Relaxed surfaces of Zn5Mg3Pt4O16 (P2/m)

Miller indices refer to the conventional cell with roughly a = 5.9 Å, b = 6.1 Å, c = 8.5 Å, beta = 90.1°. A slab's termination, or an adsorbate's site, needn't be the most stable one. Unless it was free, the lattice is the bulk crystal's, which may come from another functional.

A (001) slab (12 Mg, 64 O, 16 Pt and 20 Zn atoms), relaxed in r2SCAN with the first 56 atoms held:
112
Lattice="6.1288 0 0 0 11.8061 0 0 0 30.1501" pbc="T T F"
Zn 0 4.492 11.44
Zn 0 10.395 11.44
O 1.665 1.551 12.203
O 4.464 1.551 12.203
O 1.665 7.454 12.203
O 4.464 7.454 12.203
Mg 3.064 0.072 12.303
Mg 3.064 3.023 12.303
Mg 3.064 5.975 12.303
Mg 3.064 8.926 12.303
O 1.665 4.496 12.403
O 4.464 4.496 12.403
O 1.665 10.399 12.403
O 4.464 10.399 12.403
Zn 0 1.554 13.167
Zn 0 7.457 13.167
O 3.064 3.16 14.411
Pt 1.533 4.5 14.426
Pt 4.595 4.5 14.426
O 0 5.83 14.419
O 3.064 5.841 14.406
O 3.064 9.063 14.411
Pt 1.533 10.403 14.426
Pt 4.595 10.403 14.426
O 0 11.733 14.419
O 3.064 11.744 14.406
O 0 3.162 14.457
O 0 9.065 14.457
Zn 3.064 1.548 15.693
Zn 3.064 7.452 15.693
O 1.413 4.511 16.449
O 4.716 4.511 16.449
O 1.413 10.414 16.449
O 4.716 10.414 16.449
Zn 0 0.096 16.57
Mg 0 3.047 16.57
Zn 0 5.999 16.57
Mg 0 8.95 16.57
O 1.413 1.583 16.69
O 4.716 1.583 16.69
O 1.413 7.487 16.69
O 4.716 7.487 16.69
Zn 3.064 4.546 17.446
Zn 3.064 10.449 17.446
O 0 0.264 18.72
O 3.064 0.253 18.734
Pt 1.533 1.594 18.713
Pt 4.595 1.594 18.713
O 0 2.932 18.682
O 3.064 2.934 18.729
O 0 6.167 18.72
O 3.064 6.156 18.734
Pt 1.533 7.497 18.713
Pt 4.595 7.497 18.713
O 0 8.835 18.682
O 3.064 8.837 18.729
O 0.006 4.69 7.42
O 3.071 4.694 7.388
O 0.006 10.593 7.42
O 3.071 10.598 7.388
Zn 1.533 5.707 7.756
Zn 4.609 5.707 7.755
Zn 1.533 11.61 7.756
Zn 4.609 11.61 7.755
O 1.534 1.7 8.123
O 4.594 1.7 8.122
Mg 0 2.931 8.105
Zn 3.064 2.964 8.058
O 1.534 7.603 8.123
O 4.594 7.603 8.122
Mg 0 8.834 8.105
Zn 3.064 8.867 8.058
O 6.128 2.915 10.142
O 6.128 8.818 10.142
O 6.128 0.223 10.208
O 3.063 0.255 10.228
Pt 1.533 1.549 10.209
Pt 4.594 1.548 10.208
O 3.063 2.87 10.18
O 6.128 6.126 10.208
O 3.063 6.158 10.228
Pt 1.533 7.452 10.209
Pt 4.594 7.452 10.208
O 3.063 8.773 10.18
Zn 0 4.538 19.924
Zn 0 10.441 19.924
O 1.639 1.601 20.723
O 4.49 1.601 20.723
O 1.639 7.504 20.723
O 4.49 7.504 20.723
Mg 3.064 0.18 20.873
Mg 3.064 3.018 20.867
O 1.677 4.549 20.896
O 4.452 4.549 20.896
Mg 3.064 6.084 20.873
Mg 3.064 8.921 20.867
O 1.677 10.452 20.896
O 4.452 10.452 20.896
Zn 0 1.593 21.825
Zn 0 7.496 21.825
O 0 3.247 22.931
O 3.064 3.266 22.876
Pt 1.531 4.544 22.852
Pt 4.598 4.544 22.852
O 0 5.843 22.93
O 3.064 5.823 22.878
O 0 9.15 22.931
O 3.064 9.169 22.876
Pt 1.531 10.447 22.852
Pt 4.598 10.447 22.852
O 0 11.746 22.93
O 3.064 11.726 22.878

A (100) slab (12 Mg, 64 O, 16 Pt and 20 Zn atoms), relaxed in r2SCAN:
112
Lattice="8.533 0 0 0 12.2576 0 0 0 26.1259" pbc="T T F"
Zn 8.336 0.066 7.245
Mg 4.467 9.145 7.218
O 6.384 9.202 7.249
O 6.403 12.249 7.243
O 6.499 3.055 7.334
O 6.26 6.136 7.33
O 4.241 7.809 8.537
O 4.331 10.569 8.528
O 8.516 1.404 8.578
Pt 6.393 1.558 8.59
O 4.357 4.467 8.621
Pt 6.38 4.596 8.56
O 8.403 4.73 8.617
Pt 6.372 7.637 8.583
O 8.349 7.576 8.649
Pt 6.385 10.725 8.588
O 8.422 10.871 8.574
O 4.416 1.607 8.657
Zn 0.649 3.135 8.92
Zn 3.613 6.083 8.919
Zn 3.69 0 9.127
Zn 0.539 9.172 9.146
O 6.372 3.03 9.974
Mg 4.271 3.08 9.999
Mg 8.489 6.113 9.999
O 6.383 6.161 9.971
O 6.359 9.24 9.98
O 6.4 12.213 9.985
Mg 8.468 0.027 10.139
Mg 4.289 9.161 10.11
O 2.146 3.055 10.26
O 2.093 6.138 10.26
O 2.152 9.206 10.258
O 2.085 12.245 10.262
Zn 5.149 6.112 11.535
O 4.14 10.607 11.547
O 0.097 10.824 11.547
Zn 5.167 0.009 11.607
O 0.094 1.425 11.58
Pt 2.122 1.532 11.594
O 4.139 1.653 11.569
Zn 7.585 3.08 11.56
O 4.139 4.462 11.583
Pt 2.119 4.597 11.582
O 0.094 4.72 11.573
O 0.096 7.557 11.552
Pt 2.116 7.663 11.592
O 4.142 7.782 11.575
Zn 7.567 9.186 11.628
Pt 2.119 10.723 11.604
O 2.152 3.061 12.919
O 2.094 6.132 12.907
O 2.141 9.196 12.933
O 2.109 12.254 12.924
Mg 4.244 3.062 13.046
Zn 8.477 6.133 13.028
Zn 8.523 0.005 13.098
Mg 4.223 9.191 13.08
O 6.373 0.003 13.219
O 6.326 3.067 13.193
O 6.358 6.125 13.202
O 6.315 9.19 13.207
Pt 6.351 1.534 14.533
Zn 0.9 3.057 14.497
Pt 6.348 4.595 14.521
Zn 3.3 6.138 14.519
O 8.373 7.554 14.546
Pt 6.345 7.661 14.531
O 4.328 10.591 14.543
Pt 6.348 10.725 14.543
O 8.371 1.428 14.574
O 4.325 1.653 14.551
O 4.327 4.478 14.579
O 8.37 4.695 14.579
O 4.328 7.781 14.557
Zn 0.882 9.209 14.566
O 8.373 10.849 14.553
Zn 3.318 12.241 14.591
O 6.374 0.009 15.866
O 6.315 3.077 15.868
O 6.382 6.116 15.864
O 6.321 9.183 15.866
Mg 4.178 3.032 16.016
Mg 8.532 6.155 15.987
O 2.108 3.111 16.146
O 2.067 6.084 16.141
Mg 4.196 9.209 16.127
Mg 8.511 12.241 16.127
O 2.084 0.033 16.155
O 2.095 9.159 16.152
Zn 7.928 3.043 16.98
Zn 4.777 6.128 16.999
Zn 7.818 9.263 17.206
Zn 4.854 12.212 17.207
O 0.118 1.447 17.477
Pt 2.095 1.508 17.543
Pt 2.082 4.596 17.538
O 8.484 7.533 17.548
Pt 2.074 7.686 17.535
O 4.051 7.736 17.469
O 4.11 10.596 17.505
O 0.064 10.859 17.509
O 4.226 1.68 17.589
O 4.136 4.44 17.598
O 0.045 4.742 17.552
Pt 2.087 10.725 17.566
O 2.207 0.007 18.796
O 1.968 9.184 18.791
Mg 4 3.016 18.908
O 2.083 3.073 18.877
O 2.064 6.12 18.882
Zn 0.131 6.195 18.881
